Relaxed structures: I4/mmm Ba2ZrO4(001) on P-3m1 MgI2(0001)

5 cells of Ba2ZrO4(001) on 6 of MgI2(0001), with [010] along [11-20]; the film is strained by +3.3% and −0.6% in the plane and −0.6% along its normal. The learned potential PET-MAD placed the film on the substrate, for up to three pairs of terminations. DFT then relaxed up to 6 Å on each side of the interface, with the rest of the substrate held and the rest of the film rigid, and the same atoms of each slab alone.

The interface (30 Ba, 36 I, 18 Mg, 60 O and 15 Zr atoms), relaxed in r2SCAN+rVV10:
159
Lattice="4.1553 0 0 0 21.5917 0 0 0 51.2" pbc="T T F"
I 2.075 1.196 6.689
I 4.152 4.794 6.689
I 2.075 8.393 6.689
I 4.152 11.992 6.689
I 2.075 15.59 6.689
I 4.152 19.189 6.689
Mg 2.073 3.593 8.343
Mg 4.15 7.192 8.343
Mg 2.073 10.79 8.343
Mg 4.15 14.389 8.343
Mg 2.073 17.988 8.343
Mg 4.15 21.586 8.343
I 4.151 2.395 10.003
I 2.073 5.993 10.003
I 4.151 9.592 10.003
I 2.073 13.191 10.003
I 4.151 16.789 10.003
I 2.073 20.388 10.003
I 2.078 1.2 13.524
I 0 4.798 13.524
I 2.078 8.397 13.524
I 0 11.995 13.524
I 2.078 15.594 13.524
I 0 19.193 13.524
Mg 0 0 15.189
Mg 2.078 3.599 15.189
Mg 0 7.197 15.189
Mg 2.078 10.796 15.189
Mg 0 14.394 15.189
Mg 2.078 17.993 15.189
I 0 2.399 16.855
I 2.078 5.998 16.855
I 0 9.596 16.855
I 2.078 13.195 16.855
I 0 16.794 16.855
I 2.078 20.392 16.855
I 4.155 11.998 20.323
I 2.082 15.605 20.328
I 4.151 19.209 20.337
I 2.083 1.217 20.399
I 0 4.773 20.408
I 2.081 8.366 20.37
Mg 0.005 7.154 22.048
Mg 2.075 10.807 21.982
Mg 0.008 14.4 21.983
Mg 2.072 18.028 22.004
Mg 2.077 3.596 22.111
Mg 0.004 21.586 22.053
I 4.151 9.613 23.628
I 4.152 16.787 23.645
I 2.084 13.197 23.674
I 2.074 20.385 23.723
I 0.001 2.401 23.768
I 2.082 6.001 23.769
O 2.203 2.965 27.049
O 2.212 7.298 27.071
O 2.208 11.582 27.068
O 2.208 15.919 27.062
O 2.218 20.215 27.074
Ba 0.135 0.495 27.19
Ba 0.128 4.808 27.166
Ba 0.135 9.157 27.231
Ba 0.127 13.451 27.175
Ba 0.133 17.792 27.21
O 2.209 0.667 29.103
O 0.129 2.813 29.102
Zr 2.208 2.766 29.105
O 2.208 4.98 29.104
O 0.132 7.126 29.129
Zr 2.209 7.077 29.114
O 2.209 9.305 29.143
Zr 2.208 11.406 29.124
O 0.13 11.455 29.122
O 2.208 13.622 29.105
Zr 2.208 15.717 29.108
O 0.131 15.774 29.12
O 2.21 17.941 29.13
Zr 2.212 20.038 29.13
O 0.135 20.091 29.127
Ba 0.132 0.612 31.099
Ba 0.131 4.925 31.095
Ba 0.131 9.234 31.103
Ba 0.131 13.565 31.1
Ba 0.132 17.867 31.102
O 2.206 2.873 31.226
O 2.21 7.182 31.239
O 2.208 11.531 31.24
O 2.208 15.826 31.235
O 2.213 20.166 31.243
O 0.131 0.638 33.688
O 0.131 4.956 33.688
O 0.131 9.275 33.688
O 0.131 13.593 33.688
O 0.131 17.911 33.688
Ba 2.209 2.797 33.834
Ba 2.209 7.116 33.834
Ba 2.209 11.434 33.834
Ba 2.209 15.752 33.834
Ba 2.209 20.071 33.834
Zr 0.131 0.638 35.798
O 2.209 0.638 35.798
O 0.132 2.797 35.798
Zr 0.131 4.957 35.798
O 2.209 4.956 35.798
O 0.132 7.116 35.798
Zr 0.131 9.275 35.798
O 2.209 9.275 35.798
O 0.132 11.434 35.798
Zr 0.131 13.593 35.798
O 2.209 13.593 35.798
O 0.132 15.752 35.798
Zr 0.131 17.912 35.798
O 2.209 17.911 35.798
O 0.132 20.071 35.798
Ba 2.209 2.797 37.762
Ba 2.209 7.115 37.762
Ba 2.209 11.434 37.762
Ba 2.209 15.752 37.762
Ba 2.209 20.07 37.762
O 0.131 0.637 37.908
O 0.131 4.956 37.908
O 0.131 9.274 37.908
O 0.131 13.593 37.908
O 0.131 17.911 37.908
O 2.203 2.805 40.34
O 2.203 7.124 40.34
O 2.203 11.442 40.34
O 2.203 15.76 40.34
O 2.203 20.079 40.34
Ba 0.129 0.637 40.494
Ba 0.129 4.956 40.494
Ba 0.129 9.274 40.494
Ba 0.129 13.593 40.494
Ba 0.129 17.911 40.494
O 2.207 0.638 42.484
O 0.128 2.79 42.466
Zr 2.207 2.801 42.481
O 2.207 4.956 42.484
O 0.128 7.108 42.466
Zr 2.207 7.119 42.481
O 2.207 9.275 42.484
O 0.128 11.426 42.466
Zr 2.207 11.438 42.481
O 2.207 13.593 42.484
O 0.128 15.745 42.466
Zr 2.207 15.756 42.481
O 2.207 17.911 42.484
O 0.128 20.063 42.466
Zr 2.207 20.074 42.481
Ba 0.135 0.64 44.396
Ba 0.135 4.958 44.396
Ba 0.135 9.277 44.396
Ba 0.135 13.595 44.396
Ba 0.135 17.913 44.396
O 2.196 2.8 44.531
O 2.196 7.119 44.531
O 2.196 11.437 44.531
O 2.196 15.756 44.531
O 2.196 20.074 44.531

The strained slab of I4/mmm Ba2ZrO4(001) alone (30 Ba, 60 O and 15 Zr atoms), relaxed in r2SCAN+rVV10:
105
Lattice="4.1553 0 0 0 21.5917 0 0 0 30.72" pbc="T T F"
O 2.206 2.62 6.628
O 2.205 6.939 6.628
O 2.204 11.257 6.628
O 2.204 15.576 6.628
O 2.205 19.892 6.628
Ba 0.129 0.795 6.745
Ba 0.128 5.113 6.745
Ba 0.128 9.432 6.744
Ba 0.129 13.75 6.745
Ba 0.13 18.067 6.744
O 2.206 0.607 8.679
O 0.128 2.774 8.681
Zr 2.206 2.833 8.676
O 2.205 4.926 8.679
O 0.127 7.092 8.681
Zr 2.205 7.151 8.677
O 2.205 9.244 8.68
O 0.127 11.411 8.681
Zr 2.205 11.47 8.677
O 2.206 13.563 8.679
O 0.127 15.729 8.681
Zr 2.205 15.788 8.677
O 2.206 17.881 8.68
O 0.128 20.048 8.681
Zr 2.206 20.106 8.676
Ba 0.129 0.675 10.657
Ba 0.129 4.994 10.657
Ba 0.129 9.312 10.657
Ba 0.128 13.63 10.658
Ba 0.129 17.949 10.658
O 2.205 2.715 10.797
O 2.204 7.033 10.798
O 2.203 11.352 10.798
O 2.204 15.669 10.798
O 2.204 19.988 10.797
O 0.13 0.641 13.246
O 0.13 4.959 13.246
O 0.13 9.278 13.246
O 0.13 13.596 13.246
O 0.13 17.915 13.246
Ba 2.208 2.801 13.392
Ba 2.208 7.119 13.392
Ba 2.208 11.437 13.392
Ba 2.208 15.756 13.392
Ba 2.208 20.074 13.392
Zr 0.13 0.642 15.356
O 2.208 0.641 15.356
O 0.131 2.8 15.356
Zr 0.13 4.96 15.356
O 2.208 4.96 15.356
O 0.131 7.119 15.356
Zr 0.13 9.278 15.356
O 2.208 9.278 15.356
O 0.131 11.437 15.356
Zr 0.13 13.597 15.356
O 2.208 13.596 15.356
O 0.131 15.756 15.356
Zr 0.13 17.915 15.356
O 2.208 17.915 15.356
O 0.131 20.074 15.356
Ba 2.208 2.8 17.32
Ba 2.208 7.119 17.32
Ba 2.208 11.437 17.32
Ba 2.208 15.755 17.32
Ba 2.208 20.074 17.32
O 0.13 0.641 17.466
O 0.13 4.959 17.466
O 0.13 9.277 17.466
O 0.13 13.596 17.466
O 0.13 17.914 17.466
O 2.202 2.809 19.898
O 2.202 7.127 19.898
O 2.202 11.445 19.898
O 2.202 15.764 19.898
O 2.202 20.082 19.898
Ba 0.128 0.641 20.052
Ba 0.128 4.959 20.052
Ba 0.128 9.277 20.052
Ba 0.128 13.596 20.052
Ba 0.128 17.914 20.052
O 2.206 0.641 22.042
O 0.127 2.793 22.024
Zr 2.206 2.804 22.04
O 2.206 4.96 22.042
O 0.127 7.111 22.024
Zr 2.206 7.122 22.04
O 2.206 9.278 22.042
O 0.127 11.43 22.024
Zr 2.206 11.441 22.04
O 2.206 13.596 22.042
O 0.127 15.748 22.024
Zr 2.206 15.759 22.04
O 2.206 17.915 22.042
O 0.127 20.066 22.024
Zr 2.206 20.078 22.04
Ba 0.134 0.643 23.954
Ba 0.134 4.962 23.954
Ba 0.134 9.28 23.954
Ba 0.134 13.598 23.954
Ba 0.134 17.917 23.954
O 2.195 2.804 24.089
O 2.195 7.122 24.089
O 2.195 11.441 24.089
O 2.195 15.759 24.089
O 2.195 20.077 24.089
